Relaxed structures from a DFT study of an O vacancy holding one H in amorphous InGaZnO4 of low density (5.24 g/cm³)

They can include metastable forms and reference structures, such as a clean host or a free molecule. Learned potentials proposed many of the starting structures, and made any amorphous part.

A periodic cell (Ga24HIn24O95Zn24, charge +1), relaxed in r2SCAN:
168
Lattice="13.1051 0 0 0 13.1051 0 0 0 13.1051" pbc="T T T"
O 5.87 12.596 0.042
Zn 10.691 4.429 0.092
Ga 9.632 7.552 0.095
O 1.597 5.033 0.246
O 4.899 4.208 0.295
O 11.372 8.042 0.34
O 0.312 10.381 0.283
O 5.563 9.508 0.429
O 9.305 5.78 0.459
In 2.42 7.18 0.456
Zn 7.579 10.104 0.538
Ga 4.656 11.186 0.53
O 2.935 11.902 0.842
Zn 12.423 12.009 0.831
O 3.372 2.001 0.863
O 10.815 0.019 1.006
O 6.611 6.7 1.037
O 8.716 8.703 1.213
O 8.157 11.798 1.34
O 6.309 1.859 1.42
In 1.879 0.69 1.456
O 0.374 2.392 1.509
O 10.234 3.153 1.601
O 12.084 5.305 1.634
Ga 0.548 4.228 1.657
Ga 8.029 5.856 1.806
Zn 5.446 8.032 1.787
Ga 5.473 3.471 1.874
O 1.167 8.07 1.966
O 3.732 6.995 2.139
In 12.384 7.341 2.071
Zn 11.709 1.83 2.18
Zn 1.089 10.073 2.185
In 6.547 12.923 2.243
O 7.161 4.273 2.273
Ga 9.584 12.628 2.333
In 8.37 2.588 2.364
O 5.083 11.408 2.439
Zn 9.829 9.283 2.617
O 0.092 11.689 2.626
O 8.274 0.694 3.096
O 1.324 4.901 3.197
O 4.427 3.726 3.338
In 10.727 4.605 3.255
Zn 3.263 5.313 3.338
O 9.111 6.109 3.286
O 11.317 8.395 3.446
O 2.59 10.119 3.425
O 10.082 11.138 3.423
O 2.333 0.504 3.492
O 10.94 0.683 3.549
O 5.55 8.556 3.741
In 3.307 8.268 3.811
In 3.566 11.999 3.842
O 5.331 0.56 4.032
O 12.128 3.198 4.027
Zn 5.787 10.395 4.132
O 9.143 3.394 4.206
O 7.266 11.557 4.269
In 12.088 12.159 4.251
O 8.708 8.849 4.437
Ga 0.433 4.202 4.699
Zn 8.119 4.946 4.674
Ga 8.821 10.704 4.738
O 11.693 5.814 4.762
In 4.602 2.334 4.935
O 3.327 6.544 4.881
Zn 7.009 7.913 4.907
Zn 10.477 1.962 4.969
In 10.294 7.442 5.029
Ga 1.7 1.189 5.113
O 1.857 3.024 5.223
In 7.057 0.312 5.321
O 6.667 6.008 5.323
O 4.364 10.948 5.482
O 0.237 0.276 5.589
Zn 4.764 5.846 5.9
O 8.992 0.787 5.971
O 6.554 2.325 6.021
O 3.263 0.91 6.127
O 11.481 11.638 6.111
O 9.348 5.876 6.167
O 4.204 3.938 6.297
O 0.417 4.683 6.538
O 8.832 10.972 6.527
In 11.26 4.831 6.618
O 10.495 2.945 6.703
Ga 2.342 3.958 6.879
O 7.384 8.316 6.926
Zn 9.945 12.535 6.975
In 8.515 2.547 7.124
O 10.513 8.499 7.078
O 6.129 12.605 7.067
Ga 4.69 11.457 7.21
Ga 12.795 12.55 7.232
In 7.612 6.197 7.336
Ga 8.851 9.365 7.404
Zn 5.599 3.374 7.561
O 5.373 6.553 7.735
O 0.34 10.827 7.728
O 2.588 5.551 7.809
Ga 2.811 0.899 7.943
O 7.433 4.174 8.015
In 12.248 9.245 8.039
Zn 0.637 5.914 8.247
Zn 5.569 8.373 8.162
O 11.277 0.048 8.281
O 2.324 2.699 8.327
O 1.107 0.193 8.353
O 5.254 10.167 8.358
O 11.536 5.622 8.513
Ga 6.331 0.448 8.59
O 4.965 1.721 8.61
O 0.538 7.816 8.576
O 3.567 12.335 8.574
O 7.99 1.175 8.674
Ga 3.992 5.937 8.902
Zn 1.576 11.533 9.048
O 8.543 10 9.091
O 12.494 2.813 9.214
O 8.484 6.64 9.234
O 4.991 4.387 9.345
Ga 11.383 1.385 9.5
Ga 1.124 3.118 9.691
Zn 6.72 10.468 9.657
O 9.912 2.61 9.839
In 10.511 6.967 9.752
O 3.629 7.555 9.77
Zn 11.175 4.119 9.865
Zn 6.967 4.562 9.915
O 1.063 4.951 10.004
O 11.323 8.902 10.024
O 6.325 12.418 10.105
In 1.726 8.215 10.246
Ga 4.936 2.65 10.271
O 6.263 8.556 10.291
Ga 8.345 1.836 10.386
O 1.184 10.314 10.486
Zn 4.336 12.515 10.488
Ga 7.56 7.339 10.683
O 6.807 2.794 10.768
In 9.56 10.06 10.839
H 3.738 3.761 11.033
O 11.716 0.857 11.236
O 11.046 5.563 11.225
O 4.37 1.202 11.272
O 1.434 2.407 11.38
O 6.838 5.81 11.385
O 9.108 8.011 11.476
O 8.611 0.477 11.629
In 4.611 8.718 11.58
O 4.128 10.976 11.643
In 0.024 5.372 11.737
O 7.719 10.683 11.724
O 0.515 7.418 11.806
Ga 7.197 12.433 11.842
In 12.355 9.249 12.005
O 10.939 10.945 12.016
Ga 12.992 1.785 12.248
Zn 10.417 12.896 12.205
O 2.651 8.884 12.327
In 2.026 10.944 12.311
O 12.244 3.533 12.436
O 4.244 6.817 12.446
In 2.923 3.46 12.58
Ga 5.662 5.771 12.827
O 0.556 0.199 13.045
Zn 4.973 1.269 13.104

A periodic cell (Ga24HIn24O95Zn24, charge +1), relaxed in HSE06:
168
Lattice="13.1051 0 0 0 13.1051 0 0 0 13.1051" pbc="T T T"
O 0.499 0.308 0.037
O 5.847 12.592 0.013
Zn 10.724 4.436 0.116
Ga 9.608 7.569 0.096
O 1.623 5.083 0.239
O 0.288 10.398 0.243
O 4.915 4.217 0.309
O 11.344 8.069 0.31
O 5.522 9.521 0.443
O 9.322 5.796 0.466
In 2.473 7.163 0.507
Zn 7.534 10.089 0.525
Ga 4.639 11.209 0.53
O 3.39 2.03 0.834
O 2.907 11.904 0.812
Zn 12.451 12.031 0.883
O 10.76 12.966 0.964
O 6.621 6.685 1.076
O 8.699 8.714 1.206
O 6.304 1.848 1.398
O 8.055 11.768 1.359
In 1.908 0.759 1.451
O 10.294 3.189 1.639
O 0.491 2.475 1.687
Ga 0.593 4.302 1.674
O 12.106 5.338 1.667
Ga 8.047 5.832 1.806
Zn 5.455 8.034 1.795
Ga 5.498 3.457 1.871
O 1.129 8.052 1.887
In 12.349 7.373 2.023
O 7.205 4.232 2.232
O 3.742 7.017 2.193
Zn 1.047 10.017 2.18
Ga 9.531 12.573 2.261
In 6.521 12.965 2.262
Zn 11.844 1.987 2.373
In 8.442 2.59 2.366
O 5.035 11.463 2.45
Zn 9.8 9.287 2.625
O 0.087 11.622 2.659
O 8.314 0.696 3.028
O 1.351 4.963 3.233
O 4.47 3.731 3.347
In 10.735 4.66 3.279
O 9.108 6.114 3.285
Zn 3.297 5.315 3.382
O 11.296 8.387 3.42
O 2.559 10.046 3.431
O 10.055 11.153 3.41
O 2.349 0.486 3.476
O 10.992 0.735 3.547
O 5.564 8.6 3.757
In 3.456 11.915 3.801
In 3.37 8.265 3.876
O 5.412 0.628 4.037
O 12.124 3.271 4.079
Zn 5.772 10.455 4.126
O 9.161 3.414 4.201
In 12.073 12.19 4.227
O 7.268 11.587 4.284
O 8.708 8.866 4.446
Ga 0.464 4.234 4.712
Zn 8.142 4.965 4.69
Ga 8.816 10.724 4.735
O 11.677 5.859 4.794
In 4.653 2.345 4.944
O 3.366 6.554 4.925
Zn 7.017 7.911 4.907
Zn 10.435 1.964 4.984
In 10.305 7.477 5.041
Ga 1.723 1.19 5.095
O 1.849 3.025 5.232
In 7.057 0.32 5.35
O 6.674 6.01 5.341
O 4.325 10.983 5.462
O 0.283 0.239 5.565
Zn 4.784 5.83 5.947
O 8.983 0.801 5.976
O 3.27 0.93 6.122
O 6.581 2.334 6.057
O 11.46 11.675 6.069
O 9.344 5.902 6.165
O 4.219 3.918 6.305
O 0.417 4.692 6.545
O 8.826 10.976 6.522
In 11.248 4.846 6.609
O 10.465 2.977 6.714
Ga 2.362 3.928 6.885
O 7.383 8.306 6.926
O 10.51 8.535 7.015
Zn 9.935 12.537 6.973
O 6.125 12.595 7.069
In 8.513 2.543 7.161
Ga 4.67 11.469 7.196
Ga 12.78 12.527 7.198
In 7.628 6.193 7.344
Ga 8.846 9.366 7.382
Zn 5.616 3.368 7.581
O 0.28 10.797 7.715
O 2.616 5.509 7.82
O 5.386 6.539 7.772
Ga 2.766 0.867 7.916
O 7.449 4.183 8.036
In 12.235 9.191 8.026
Zn 5.594 8.373 8.136
Zn 0.66 5.909 8.212
O 11.279 0.043 8.264
O 1.086 0.152 8.327
O 2.315 2.666 8.321
O 5.229 10.159 8.32
O 11.492 5.62 8.508
O 0.571 7.812 8.507
Ga 6.337 0.431 8.591
O 5.011 1.723 8.618
O 3.559 12.343 8.559
O 7.995 1.153 8.681
Ga 4 5.919 8.924
Zn 1.532 11.493 9.023
O 8.507 9.983 9.065
O 12.505 2.788 9.224
O 8.475 6.642 9.242
O 4.995 4.371 9.38
Ga 11.388 1.364 9.486
Zn 6.687 10.463 9.636
Ga 1.131 3.114 9.686
O 9.915 2.578 9.831
Zn 11.168 4.096 9.805
In 10.493 6.917 9.804
O 3.6 7.506 9.816
Zn 6.978 4.554 9.938
O 1.04 4.941 9.988
O 11.285 8.846 9.969
O 6.308 12.404 10.104
In 1.7 8.185 10.217
Ga 4.97 2.634 10.265
O 6.234 8.556 10.297
Ga 8.355 1.808 10.391
O 1.207 10.28 10.473
Zn 4.325 12.512 10.491
Ga 7.536 7.343 10.673
O 6.832 2.782 10.78
In 9.529 10.021 10.791
H 3.724 3.823 11.041
O 11.717 0.858 11.225
O 11.047 5.486 11.228
O 4.36 1.218 11.259
O 1.437 2.408 11.371
O 6.839 5.819 11.397
O 9.087 7.996 11.471
O 8.606 0.444 11.618
In 4.586 8.706 11.582
O 4.102 10.949 11.634
In 0.029 5.375 11.72
O 0.4 7.434 11.681
O 7.719 10.666 11.714
Ga 7.191 12.408 11.84
O 10.943 10.915 11.875
In 12.331 9.258 11.967
Ga 12.98 1.801 12.212
Zn 10.433 12.846 12.167
O 2.619 8.814 12.317
In 2.034 10.858 12.315
O 12.333 3.551 12.534
O 4.29 6.845 12.512
In 2.928 3.477 12.565
Ga 5.689 5.768 12.851
Zn 4.991 1.285 13.081
